Relaxed structures from a DFT study of these cases:
- a Ga dangling bond (backed by three As) with added H near the interface of HfO2 on GaAs(110)
- a Ga dangling bond (backed by three As) near the interface of HfO2 on GaAs(110)

They can include metastable forms and reference structures, such as a clean host or a free molecule. Learned potentials proposed many of the starting structures, and made any amorphous part.

A periodic cell (As48Ga48H5Hf39O78, net moment 1 μB), relaxed in r2SCAN:
218
Lattice="11.3358 0 0 0 12.0234 0 -0.0142 0.5917 27.5038" pbc="T T T"
Ga 8.232 2.272 0.095
As 1.27 0.113 0.296
As 6.921 4.375 0.28
Ga 2.851 2.057 0.431
As 1.345 4.048 0.427
Ga 8.713 10.385 0.475
Ga 8.521 6.168 0.629
As 7.364 8.328 0.643
Ga 2.672 10.155 0.574
As 1.308 8.081 0.711
Ga 2.65 6.033 0.793
Ga 5.868 0.193 2.128
As 9.844 2.189 2.179
Ga 0.045 0.24 2.397
As 4.323 2.123 2.407
Ga 5.685 4.176 2.404
As 4.332 10.253 2.362
Ga -0.001 4.099 2.453
As 4.361 6.217 2.478
Ga 5.726 8.255 2.491
As 9.988 10.26 2.544
As 9.971 6.149 2.562
Ga 11.279 8.208 2.693
As 7.111 0.178 4.254
Ga 8.542 2.173 4.283
As 1.463 0.224 4.421
Ga 2.95 2.171 4.446
As 1.516 4.178 4.387
As 7.098 4.156 4.416
Ga 2.901 10.253 4.407
Ga 2.912 6.2 4.461
Ga 8.491 6.165 4.504
As 1.518 8.208 4.53
As 7.123 8.209 4.491
Ga 8.525 10.229 4.491
Ga 5.715 0.188 6.249
As 10.001 2.229 6.286
Ga 0.042 0.2 6.439
Ga 0.082 4.215 6.365
Ga 5.702 4.179 6.442
As 4.279 10.229 6.448
As 10.012 10.177 6.448
As 4.3 2.172 6.49
As 4.301 6.196 6.484
As 9.95 6.191 6.466
Ga 0.067 8.177 6.498
Ga 5.691 8.221 6.473
As 7.473 0.174 7.932
Ga 8.614 2.272 8.301
As 1.47 4.203 8.38
As 1.41 0.191 8.492
Ga 2.846 2.172 8.485
As 7.093 4.187 8.457
Ga 2.883 6.2 8.498
Ga 8.507 6.203 8.464
As 1.457 8.186 8.509
As 7.09 8.226 8.484
Ga 8.636 10.133 8.466
Ga 2.833 10.224 8.462
H 6.223 12.185 9.131
As 9.982 2.216 10.334
Ga 0.066 4.212 10.367
Ga 5.624 4.175 10.46
As 4.26 6.209 10.532
As 9.929 6.182 10.454
Ga 0.058 8.147 10.535
Ga 5.633 8.245 10.477
As 10.005 10.167 10.52
Ga 0.025 12.219 10.549
As 4.148 2.216 10.558
As 4.086 10.156 10.555
Ga 5.418 12.177 10.577
Ga 8.479 2.283 12.237
As 7.258 12.192 12.204
As 1.471 4.2 12.364
As 7.021 4.198 12.447
Ga 8.373 6.219 12.356
As 7.013 8.235 12.467
Ga 8.55 10.128 12.498
As 1.408 8.089 12.606
Ga 2.655 10.181 12.571
Ga 2.844 2.172 12.651
Ga 2.957 6.145 12.666
As 1.335 12.242 12.669
Ga 5.66 12.114 13.943
As 9.974 2.341 14.211
Ga 11.266 4.513 14.17
As 9.615 6.251 14.429
Ga 11.131 8.185 14.436
As 4.145 10.235 14.428
Ga 5.679 4.166 14.536
Ga 5.635 8.251 14.523
As 4.329 2.073 14.59
Ga 11.085 12.232 14.641
As 9.757 10.195 14.689
As 4.286 6.188 14.763
H 8.891 2.402 15.266
O 1.125 5.053 15.438
O 6.466 11.686 15.607
H 6.59 8.478 15.737
O 7.009 4.132 15.963
O 0.384 8.018 16.323
O 0.069 0.727 16.52
Hf 4.364 11.933 16.632
Hf 8.31 5.622 16.745
Hf 1.551 6.257 16.829
O 8.648 7.91 17.224
O 9.057 3.829 17.312
Hf 10.23 9.075 17.338
O 6.516 6.312 17.437
Hf 7.231 11.624 17.39
O 3.074 1.197 17.478
O 5.849 1.204 17.48
O 2.727 10.759 17.488
Hf 10.384 2.343 17.648
Hf 6.918 2.875 17.625
O 3.225 7.498 17.637
O 8.524 1.322 17.69
O 2.881 4.923 17.706
O 5.373 10.519 17.791
O 8.977 10.673 17.822
O 5.087 3.793 17.859
Hf 4.625 5.953 18.017
O 0.228 5.54 18.059
Hf 1.288 12.2 18.064
O 1.075 2.477 18.206
Hf 3.205 3.029 18.384
Hf 3.7 9.303 18.484
O 0.066 10.431 18.68
O 8.707 5.965 18.751
Hf 7.412 7.586 18.935
O 10.804 0.947 19.138
O 10.624 7.952 19.059
O 5.27 7.775 19.239
O 7.246 11.808 19.495
Hf 10.54 5.948 19.648
Hf 9.32 11.707 19.611
O 7.154 3.233 19.661
O 10.414 3.474 19.678
O 2.15 9.075 19.867
O 7.693 9.291 19.888
O 1.926 0.682 19.991
O 4.341 2.147 20.043
O 4.91 5.241 19.985
O 2.253 3.756 20.054
O 4.195 10.381 20.226
Hf 0.717 2.421 20.439
Hf 0.162 9.166 20.377
Hf 6.273 10.49 20.65
O 7.246 6.833 20.832
Hf 8.775 3.404 20.933
O 8.927 1.262 20.98
Hf 5.525 3.459 20.968
O 0.669 6.398 21.044
O 10.132 10.614 21.093
Hf 3.488 0.594 21.244
O 9.407 5.294 21.235
Hf 5.256 6.802 21.271
O 3.285 7.075 21.453
Hf 2.264 5.173 21.557
O 5.422 12.113 21.621
O 10.043 8.047 21.687
Hf 3.124 9.171 21.747
O 5.292 8.834 21.88
O 0.164 1.288 22.089
O 0.887 3.706 22.115
O 7.216 4.346 22.121
O 4.106 4.289 22.246
O 1.138 8.93 22.239
O 7.533 10.859 22.343
O 2.893 1.875 22.586
Hf 8.179 6.271 22.583
O 3.054 11.066 22.579
O 5.931 2.323 22.71
Hf 9.196 9.583 22.745
Hf 9.668 0.9 22.869
O 9.326 2.999 22.856
Hf 0.205 7.255 23.066
O 5.871 6.511 23.189
O 7.745 8.273 23.344
O 1.78 5.895 23.381
Hf 6.26 12.278 23.411
O 9.995 6.06 23.619
Hf 0.943 2.427 23.75
O 10.033 11.148 23.805
Hf 5.805 8.656 23.918
O 3.54 8.813 23.937
O 7.913 1.145 24.047
Hf 4.226 3.049 23.964
Hf 7.599 3.191 24.007
O 10.258 8.606 24.187
O 5.536 10.608 24.306
O 4.592 0.965 24.497
O 7.814 5.333 24.485
O 10.713 1.455 24.619
Hf 3.412 11.397 24.565
O 1.722 12.459 24.669
O 2.427 3.222 24.839
O 4.011 5.048 24.787
O 0.185 4.229 24.896
O 5.924 3.537 25.02
Hf 5.822 5.69 25.204
O 0.892 7.283 25.167
Hf 2.038 5.259 25.288
O 0.974 9.885 25.322
Hf 9.819 5.096 25.378
Hf 11.31 11.678 25.399
O 5.692 7.629 25.571
Hf 2.564 8.544 25.664
O 8.824 3.376 25.775
Hf 10.745 8.581 26.088
O 3.431 10.317 26.312
O 3.127 6.775 26.416
O 9.754 6.79 26.569
O 10.029 10.437 26.602
H 3.897 2.63 26.785
H 6.444 8.889 26.954
As 7.063 0.707 27.442

A periodic cell (As48Ga48H5Hf39O78, net moment 1 μB), relaxed in r2SCAN:
218
Lattice="11.3358 0 0 0 12.0234 0 -0.0142 0.5917 27.5038" pbc="T T T"
Ga 8.21 2.274 0.104
As 1.252 0.113 0.3
As 6.891 4.373 0.279
Ga 2.837 2.053 0.433
As 1.328 4.045 0.429
Ga 8.696 10.383 0.481
Ga 8.492 6.164 0.618
As 7.343 8.328 0.64
Ga 2.661 10.159 0.57
As 1.293 8.086 0.714
Ga 2.629 6.035 0.796
Ga 5.853 0.195 2.197
As 9.815 2.182 2.191
Ga 0.019 0.236 2.398
As 4.304 2.124 2.413
Ga 5.66 4.183 2.409
As 4.312 10.249 2.364
Ga 11.31 4.091 2.452
As 9.938 6.135 2.549
As 4.333 6.224 2.488
Ga 5.709 8.255 2.492
As 9.961 10.257 2.554
Ga 11.235 8.192 2.68
Ga 8.521 2.18 4.304
As 1.433 0.215 4.419
As 7.09 0.181 4.352
Ga 2.922 2.165 4.439
As 1.498 4.176 4.379
As 7.082 4.162 4.415
Ga 2.829 10.214 4.369
Ga 2.878 6.203 4.471
Ga 8.479 6.166 4.505
As 1.441 8.193 4.534
As 7.106 8.206 4.494
Ga 8.501 10.227 4.507
As 10.003 2.241 6.288
Ga 5.602 12.153 6.297
Ga 0.086 4.224 6.368
Ga 5.697 4.169 6.442
As 4.195 10.166 6.391
Ga 0.033 0.209 6.453
As 4.276 2.172 6.474
As 4.285 6.18 6.482
As 9.945 6.191 6.464
Ga 0.014 8.209 6.527
Ga 5.674 8.202 6.474
As 9.945 10.223 6.493
H 7.819 1.051 8.413
Ga 8.737 2.427 8.354
As 1.474 4.203 8.387
As 6.769 11.71 8.368
As 1.418 0.187 8.49
Ga 2.849 2.172 8.473
As 7.094 4.211 8.453
Ga 2.882 6.2 8.502
Ga 8.52 6.177 8.465
As 7.091 8.146 8.478
As 1.443 8.182 8.513
Ga 8.56 10.08 8.512
Ga 2.831 10.207 8.45
As 10.058 2.273 10.385
Ga 0.128 4.254 10.409
Ga 5.579 12.131 10.416
As 4.238 2.155 10.489
Ga 5.642 4.173 10.451
As 4.266 6.2 10.538
As 9.944 6.188 10.46
Ga 0.059 8.158 10.542
Ga 5.647 8.226 10.467
As 4.136 10.166 10.517
As 10.004 10.18 10.519
Ga 0.038 12.23 10.545
Ga 8.503 2.296 12.245
As 7.282 12.198 12.19
As 1.56 4.19 12.373
As 7.035 4.203 12.444
Ga 8.392 6.223 12.362
As 7.031 8.239 12.463
Ga 8.571 10.134 12.502
Ga 2.702 10.185 12.539
Ga 2.914 2.131 12.595
As 1.438 8.097 12.598
Ga 2.995 6.156 12.688
As 1.365 12.233 12.654
Ga 5.687 12.119 13.934
As 10.009 2.337 14.21
Ga 11.324 4.496 14.163
As 9.662 6.233 14.42
Ga 11.159 8.188 14.43
As 4.17 10.243 14.416
Ga 5.7 4.17 14.533
Ga 5.669 8.267 14.528
As 4.351 2.072 14.574
Ga 11.118 12.23 14.633
As 9.786 10.195 14.688
As 4.326 6.202 14.781
H 8.96 2.395 15.301
O 1.16 5.062 15.439
O 6.503 11.696 15.59
H 6.623 8.509 15.739
O 7.028 4.132 15.96
O 0.399 8.024 16.324
O 0.079 0.729 16.518
Hf 4.37 11.944 16.619
Hf 8.328 5.624 16.742
Hf 1.558 6.265 16.838
O 8.662 7.905 17.218
O 9.067 3.832 17.315
Hf 10.24 9.078 17.335
O 6.53 6.314 17.432
Hf 7.235 11.623 17.382
O 3.08 1.205 17.47
O 5.856 1.206 17.468
O 2.734 10.766 17.48
Hf 10.39 2.343 17.648
Hf 6.925 2.877 17.622
O 3.231 7.504 17.634
O 8.531 1.323 17.694
O 2.886 4.932 17.717
O 5.092 3.795 17.849
O 5.377 10.525 17.773
O 8.981 10.671 17.82
Hf 4.635 5.958 18.006
O 0.227 5.54 18.055
Hf 1.296 12.203 18.061
O 1.081 2.48 18.206
Hf 3.211 3.035 18.385
Hf 3.706 9.31 18.477
O 0.072 10.434 18.677
O 8.714 5.966 18.751
Hf 7.42 7.587 18.931
O 10.811 0.949 19.138
O 10.632 7.953 19.058
O 5.278 7.776 19.231
O 7.248 11.809 19.492
Hf 10.544 5.947 19.65
Hf 9.322 11.711 19.606
O 7.158 3.235 19.659
O 10.419 3.476 19.682
O 2.155 9.081 19.863
O 7.697 9.292 19.887
O 1.931 0.683 19.988
O 4.345 2.151 20.041
O 4.919 5.241 19.979
O 2.256 3.758 20.057
O 4.204 10.382 20.218
Hf 0.72 2.421 20.44
Hf 0.165 9.17 20.374
Hf 6.279 10.493 20.648
O 7.25 6.835 20.829
Hf 8.778 3.404 20.933
O 8.928 1.264 20.978
Hf 5.53 3.463 20.967
O 0.671 6.397 21.045
O 10.132 10.616 21.089
Hf 3.492 0.597 21.242
O 9.408 5.296 21.236
Hf 5.259 6.805 21.262
O 3.287 7.075 21.449
Hf 2.265 5.174 21.559
O 5.424 12.114 21.619
O 10.045 8.048 21.685
Hf 3.125 9.172 21.741
O 5.291 8.836 21.877
O 0.161 1.289 22.089
O 0.888 3.706 22.116
O 7.217 4.346 22.12
O 4.108 4.289 22.244
O 1.14 8.929 22.236
O 7.535 10.863 22.343
O 2.892 1.875 22.584
Hf 8.177 6.271 22.582
O 3.055 11.067 22.572
O 5.931 2.322 22.709
Hf 9.195 9.583 22.742
Hf 9.665 0.9 22.868
O 9.323 2.999 22.858
Hf 0.201 7.255 23.066
O 5.869 6.511 23.183
O 7.742 8.274 23.342
O 1.779 5.898 23.382
Hf 6.259 12.278 23.41
O 9.992 6.06 23.62
Hf 0.94 2.426 23.75
O 10.031 11.148 23.803
Hf 5.801 8.655 23.915
O 3.534 8.818 23.937
Hf 4.222 3.048 23.961
Hf 7.595 3.189 24.009
O 7.91 1.144 24.053
O 10.254 8.606 24.185
O 5.535 10.608 24.305
O 4.589 0.964 24.494
O 7.81 5.332 24.484
O 10.709 1.455 24.619
Hf 3.41 11.394 24.56
O 1.718 12.454 24.668
O 2.424 3.221 24.838
O 4.005 5.048 24.786
O 0.18 4.228 24.895
O 5.918 3.536 25.018
Hf 5.816 5.688 25.2
O 0.883 7.282 25.169
Hf 2.032 5.258 25.29
O 0.962 9.883 25.325
Hf 9.814 5.094 25.379
Hf 11.303 11.678 25.4
O 5.684 7.627 25.567
Hf 2.554 8.543 25.663
O 8.814 3.377 25.784
Hf 10.733 8.582 26.089
O 3.42 10.318 26.309
O 3.114 6.775 26.421
O 9.739 6.79 26.567
O 10.015 10.439 26.604
H 3.883 2.625 26.788
H 6.42 8.898 26.954
As 7.035 0.709 27.495

A periodic cell (As48Ga48H5Hf39O78, charge -1), relaxed in r2SCAN:
218
Lattice="11.3358 0 0 0 12.0234 0 -0.0142 0.5917 27.5038" pbc="T T T"
Ga 8.248 2.27 0.111
As 1.268 0.116 0.299
As 6.931 4.375 0.283
Ga 2.846 2.066 0.436
As 1.332 4.059 0.421
Ga 8.717 10.398 0.483
Ga 8.521 6.177 0.639
Ga 2.674 10.159 0.584
As 1.307 8.083 0.708
As 7.367 8.34 0.652
Ga 2.651 6.036 0.799
Ga 5.884 0.195 2.114
As 9.841 2.188 2.197
Ga 0.045 0.237 2.408
As 4.319 2.121 2.405
Ga 5.689 4.17 2.415
As 4.332 10.261 2.366
Ga 11.33 4.102 2.463
As 4.375 6.219 2.469
Ga 5.729 8.266 2.508
As 9.965 6.154 2.573
As 9.978 10.264 2.559
Ga 11.276 8.215 2.702
As 7.062 0.177 4.256
Ga 8.536 2.143 4.318
As 1.453 0.224 4.435
As 7.097 4.146 4.428
As 1.527 4.188 4.38
Ga 2.901 10.26 4.424
Ga 2.946 2.167 4.453
Ga 2.931 6.199 4.455
Ga 8.478 6.166 4.522
As 1.539 8.198 4.518
As 7.123 8.22 4.508
Ga 8.521 10.259 4.53
As 10.006 2.256 6.313
Ga -0.003 0.19 6.449
Ga 5.703 0.195 6.352
Ga 0.087 4.216 6.353
As 4.274 2.175 6.508
Ga 5.692 4.171 6.457
As 4.299 6.194 6.492
As 9.949 6.184 6.472
Ga 0.084 8.155 6.484
Ga 5.682 8.227 6.492
As 10.027 10.125 6.471
As 4.262 10.231 6.475
As 7.815 0.161 7.47
Ga 8.558 2.245 8.334
As 1.455 4.206 8.386
As 1.397 0.184 8.494
Ga 2.824 2.176 8.505
As 7.077 4.191 8.477
Ga 2.878 6.191 8.511
Ga 8.489 6.204 8.468
As 1.45 8.166 8.514
As 7.074 8.223 8.508
Ga 2.815 10.208 8.487
Ga 8.582 10.165 8.496
H 5.998 12.106 8.974
As 9.97 2.212 10.345
Ga 0.052 4.205 10.373
Ga 5.442 12.16 10.406
Ga 5.596 4.162 10.466
As 9.914 6.175 10.461
Ga 0.047 8.136 10.534
Ga 5.605 8.242 10.486
As 9.997 10.152 10.529
Ga 0.008 12.21 10.546
As 4.144 2.191 10.566
As 4.247 6.199 10.553
As 4.072 10.158 10.578
As 7.218 12.173 12.14
Ga 8.459 2.254 12.236
As 1.462 4.187 12.375
As 7.012 4.184 12.449
Ga 8.357 6.21 12.357
As 7.003 8.229 12.474
Ga 8.536 10.132 12.49
Ga 2.841 2.16 12.644
As 1.4 8.082 12.611
Ga 2.65 10.174 12.574
Ga 2.942 6.135 12.675
As 1.327 12.234 12.672
Ga 5.663 12.1 13.916
As 9.952 2.323 14.219
Ga 11.252 4.494 14.175
As 9.61 6.243 14.43
Ga 11.122 8.182 14.432
As 4.141 10.232 14.436
Ga 5.678 4.156 14.534
Ga 5.631 8.246 14.529
As 4.332 2.058 14.586
Ga 11.087 12.225 14.636
As 9.749 10.193 14.697
As 4.281 6.178 14.777
H 8.877 2.377 15.283
O 1.099 5.024 15.463
O 6.486 11.696 15.588
H 6.575 8.475 15.753
O 7.012 4.129 15.969
O 0.385 8.01 16.324
O 0.074 0.727 16.524
Hf 4.366 11.943 16.616
Hf 8.314 5.617 16.743
Hf 1.555 6.253 16.822
O 8.651 7.915 17.227
O 9.064 3.827 17.314
Hf 10.233 9.081 17.33
O 6.522 6.312 17.441
Hf 7.229 11.617 17.377
O 3.08 1.2 17.481
O 5.858 1.203 17.473
O 2.732 10.764 17.487
Hf 10.391 2.339 17.641
Hf 6.924 2.873 17.628
O 3.229 7.502 17.639
O 8.532 1.318 17.704
O 2.887 4.924 17.708
O 5.379 10.521 17.774
O 8.977 10.672 17.828
O 5.093 3.791 17.863
Hf 4.629 5.958 18.012
O 0.25 5.551 18.079
Hf 1.294 12.201 18.065
O 1.08 2.482 18.207
Hf 3.212 3.032 18.385
Hf 3.708 9.309 18.477
O 0.076 10.434 18.672
O 8.716 5.966 18.75
Hf 7.418 7.587 18.933
O 10.811 0.952 19.14
O 10.626 7.961 19.061
O 5.276 7.777 19.237
O 7.242 11.809 19.492
Hf 9.315 11.72 19.605
O 7.159 3.238 19.664
O 10.42 3.48 19.683
Hf 10.545 5.96 19.654
O 2.157 9.084 19.865
O 7.695 9.29 19.893
O 1.932 0.685 19.992
O 4.35 2.15 20.046
O 4.915 5.244 19.985
O 2.262 3.758 20.057
O 4.207 10.382 20.22
Hf 0.721 2.426 20.436
Hf 0.167 9.177 20.372
Hf 6.28 10.494 20.654
O 7.251 6.834 20.833
Hf 8.782 3.411 20.934
O 8.926 1.269 20.978
Hf 5.532 3.464 20.972
O 0.675 6.401 21.05
O 10.133 10.623 21.087
Hf 3.493 0.601 21.246
O 9.412 5.302 21.239
Hf 5.262 6.805 21.27
O 3.29 7.079 21.451
Hf 2.269 5.177 21.559
O 5.424 12.113 21.627
O 10.051 8.054 21.685
Hf 3.129 9.176 21.743
O 5.296 8.837 21.881
O 0.169 1.293 22.086
O 0.891 3.712 22.113
O 7.223 4.349 22.126
O 4.113 4.295 22.249
O 1.143 8.935 22.235
O 7.541 10.867 22.344
O 2.898 1.883 22.585
Hf 8.182 6.276 22.588
O 3.057 11.069 22.575
O 5.933 2.325 22.709
Hf 9.203 9.588 22.744
Hf 9.673 0.902 22.865
O 9.335 3.003 22.854
Hf 0.211 7.261 23.068
O 5.876 6.515 23.189
O 7.748 8.28 23.343
O 1.789 5.9 23.382
Hf 6.264 12.283 23.416
O 10 6.068 23.622
Hf 0.946 2.434 23.749
O 10.039 11.153 23.801
Hf 5.805 8.656 23.921
O 3.543 8.819 23.939
O 7.921 1.15 24.042
Hf 4.233 3.053 23.968
Hf 7.614 3.196 24.015
O 10.265 8.613 24.185
O 5.541 10.61 24.304
O 4.593 0.967 24.496
O 7.82 5.342 24.489
O 10.717 1.459 24.615
Hf 3.413 11.397 24.565
O 1.728 12.466 24.664
O 2.431 3.229 24.833
O 4.021 5.048 24.796
O 0.19 4.235 24.89
O 5.934 3.538 25.019
Hf 5.832 5.69 25.217
O 0.896 7.289 25.165
Hf 2.045 5.264 25.294
O 0.98 9.894 25.315
Hf 9.829 5.105 25.385
Hf 11.317 11.685 25.403
O 5.699 7.631 25.573
Hf 2.565 8.55 25.673
O 8.836 3.384 25.771
Hf 10.748 8.589 26.091
O 3.436 10.324 26.312
O 3.131 6.78 26.415
O 9.756 6.804 26.569
O 10.036 10.443 26.599
H 3.886 2.643 26.781
H 6.443 8.905 26.967
As 7.07 0.713 27.415

A periodic cell (As48Ga48H5Hf39O78, net moment 1 μB), relaxed in r2SCAN:
218
Lattice="11.3358 0 0 0 12.0234 0 -0.0142 0.5917 27.5038" pbc="T T T"
Ga 8.214 2.275 0.109
As 1.254 0.113 0.304
As 6.9 4.378 0.287
Ga 2.836 2.055 0.438
As 1.327 4.047 0.434
Ga 8.697 10.383 0.486
Ga 8.504 6.169 0.631
Ga 2.661 10.159 0.577
As 1.293 8.085 0.718
As 7.342 8.327 0.653
Ga 2.63 6.034 0.801
Ga 5.851 0.192 2.192
As 9.823 2.184 2.196
Ga 0.027 0.236 2.407
As 4.302 2.124 2.419
Ga 5.664 4.179 2.416
As 4.314 10.248 2.373
Ga 11.315 4.093 2.462
As 4.326 6.214 2.502
Ga 5.704 8.248 2.505
As 9.955 6.146 2.564
As 9.969 10.258 2.556
Ga 11.26 8.206 2.7
As 7.085 0.176 4.339
Ga 8.52 2.162 4.302
As 1.442 0.218 4.432
As 1.476 4.161 4.41
As 7.083 4.153 4.423
Ga 2.879 10.246 4.413
Ga 2.93 2.166 4.454
Ga 2.867 6.194 4.489
Ga 8.474 6.161 4.505
As 7.109 8.204 4.499
Ga 8.503 10.23 4.503
As 1.476 8.213 4.556
As 9.946 2.192 6.33
Ga 5.713 0.179 6.377
Ga 0.036 4.189 6.395
Ga 5.687 4.174 6.448
As 4.263 10.215 6.443
Ga 0.034 0.195 6.462
As 4.285 2.171 6.486
As 4.285 6.189 6.492
As 9.933 6.185 6.467
Ga 0.02 8.191 6.527
Ga 5.678 8.211 6.481
As 9.958 10.204 6.482
As 7.2 12.197 8.335
Ga 8.555 2.219 8.355
As 1.455 4.193 8.386
As 1.421 0.183 8.501
Ga 2.853 2.174 8.49
As 7.092 4.187 8.457
Ga 2.863 6.194 8.499
Ga 8.51 6.194 8.468
As 1.441 8.182 8.513
As 7.095 8.211 8.482
Ga 2.84 10.207 8.467
Ga 8.577 10.17 8.508
H 4.709 12.106 8.705
Ga 5.564 12.196 10.238
As 9.984 2.21 10.348
Ga 0.067 4.206 10.377
As 4.212 2.207 10.525
Ga 5.634 4.195 10.455
As 4.253 6.211 10.53
As 9.93 6.176 10.461
Ga 0.056 8.141 10.538
Ga 5.652 8.224 10.472
As 4.162 10.167 10.521
As 10.006 10.161 10.524
Ga 0.027 12.212 10.547
As 7.225 12.177 12.142
Ga 8.47 2.259 12.242
As 1.507 4.18 12.353
As 7.029 4.194 12.447
Ga 8.384 6.213 12.367
As 7.026 8.229 12.47
Ga 8.551 10.138 12.493
Ga 2.71 10.2 12.541
Ga 2.889 2.145 12.619
As 1.44 8.106 12.589
Ga 2.966 6.145 12.665
As 1.356 12.236 12.656
Ga 5.667 12.103 13.921
As 9.984 2.329 14.202
Ga 11.298 4.492 14.164
As 9.654 6.242 14.422
Ga 11.155 8.195 14.424
As 4.156 10.231 14.431
Ga 5.689 4.165 14.532
Ga 5.646 8.247 14.522
As 4.344 2.065 14.579
Ga 11.107 12.231 14.635
As 9.773 10.197 14.682
As 4.294 6.186 14.764
H 8.933 2.387 15.29
O 1.138 5.042 15.444
O 6.504 11.702 15.578
H 6.598 8.476 15.738
O 7.018 4.135 15.961
O 0.395 8.023 16.318
O 0.075 0.734 16.518
Hf 4.364 11.949 16.619
Hf 8.322 5.627 16.742
Hf 1.557 6.26 16.827
O 8.656 7.908 17.219
O 9.063 3.833 17.311
Hf 10.237 9.079 17.333
O 6.524 6.314 17.436
Hf 7.232 11.624 17.373
O 3.077 1.206 17.476
O 5.854 1.207 17.465
O 2.73 10.769 17.483
Hf 10.387 2.345 17.649
Hf 6.922 2.879 17.623
O 3.231 7.504 17.633
O 8.528 1.324 17.695
O 2.885 4.931 17.714
O 5.376 10.525 17.765
O 8.977 10.672 17.817
O 5.09 3.795 17.856
Hf 4.632 5.958 18.015
O 0.233 5.549 18.059
Hf 1.291 12.204 18.064
O 1.077 2.481 18.209
Hf 3.207 3.036 18.387
Hf 3.704 9.312 18.475
O 0.07 10.434 18.674
O 8.712 5.966 18.75
Hf 7.418 7.588 18.933
O 10.806 0.95 19.139
O 10.627 7.956 19.058
O 5.276 7.777 19.235
O 7.242 11.809 19.487
Hf 10.543 5.951 19.649
Hf 9.315 11.713 19.605
O 7.155 3.237 19.661
O 10.416 3.478 19.68
O 2.153 9.084 19.863
O 7.696 9.293 19.89
O 1.928 0.685 19.991
O 4.343 2.153 20.044
O 4.913 5.244 19.984
O 2.253 3.76 20.058
O 4.204 10.383 20.216
Hf 0.717 2.423 20.441
Hf 0.163 9.173 20.374
Hf 6.277 10.496 20.65
O 7.248 6.835 20.831
Hf 8.776 3.407 20.934
O 8.924 1.266 20.979
Hf 5.528 3.465 20.97
O 0.669 6.399 21.047
O 10.129 10.618 21.088
Hf 3.489 0.6 21.245
O 9.407 5.298 21.236
Hf 5.257 6.808 21.268
O 3.285 7.078 21.453
Hf 2.264 5.176 21.562
O 5.422 12.115 21.621
O 10.044 8.05 21.686
Hf 3.123 9.175 21.741
O 5.29 8.838 21.88
O 0.16 1.291 22.091
O 0.886 3.709 22.118
O 7.216 4.348 22.123
O 4.106 4.29 22.248
O 1.139 8.932 22.236
O 7.535 10.867 22.343
O 2.89 1.878 22.587
Hf 8.177 6.273 22.585
O 3.054 11.068 22.574
O 5.93 2.325 22.712
Hf 9.195 9.585 22.742
Hf 9.663 0.902 22.868
O 9.322 3 22.859
Hf 0.202 7.258 23.067
O 5.869 6.513 23.187
O 7.741 8.277 23.342
O 1.779 5.899 23.385
Hf 6.258 12.281 23.413
O 9.992 6.063 23.622
Hf 0.939 2.429 23.752
O 10.031 11.15 23.804
Hf 5.801 8.657 23.919
O 3.533 8.822 23.941
Hf 4.222 3.051 23.965
Hf 7.597 3.192 24.012
O 7.91 1.146 24.055
O 10.254 8.609 24.186
O 5.536 10.61 24.308
O 4.588 0.966 24.496
O 7.811 5.335 24.487
O 10.708 1.457 24.62
Hf 3.409 11.395 24.563
O 1.717 12.456 24.671
O 2.423 3.224 24.841
O 4.006 5.051 24.791
O 0.18 4.231 24.898
O 5.919 3.539 25.022
Hf 5.818 5.691 25.205
O 0.884 7.285 25.171
Hf 2.032 5.261 25.293
O 0.963 9.885 25.33
Hf 9.815 5.097 25.383
Hf 11.302 11.681 25.402
O 5.686 7.63 25.571
Hf 2.555 8.546 25.668
O 8.815 3.38 25.787
Hf 10.734 8.584 26.09
O 3.421 10.321 26.314
O 3.115 6.778 26.425
O 9.741 6.793 26.571
O 10.012 10.439 26.606
H 3.883 2.629 26.793
H 6.423 8.892 26.964
As 7.04 0.71 27.492
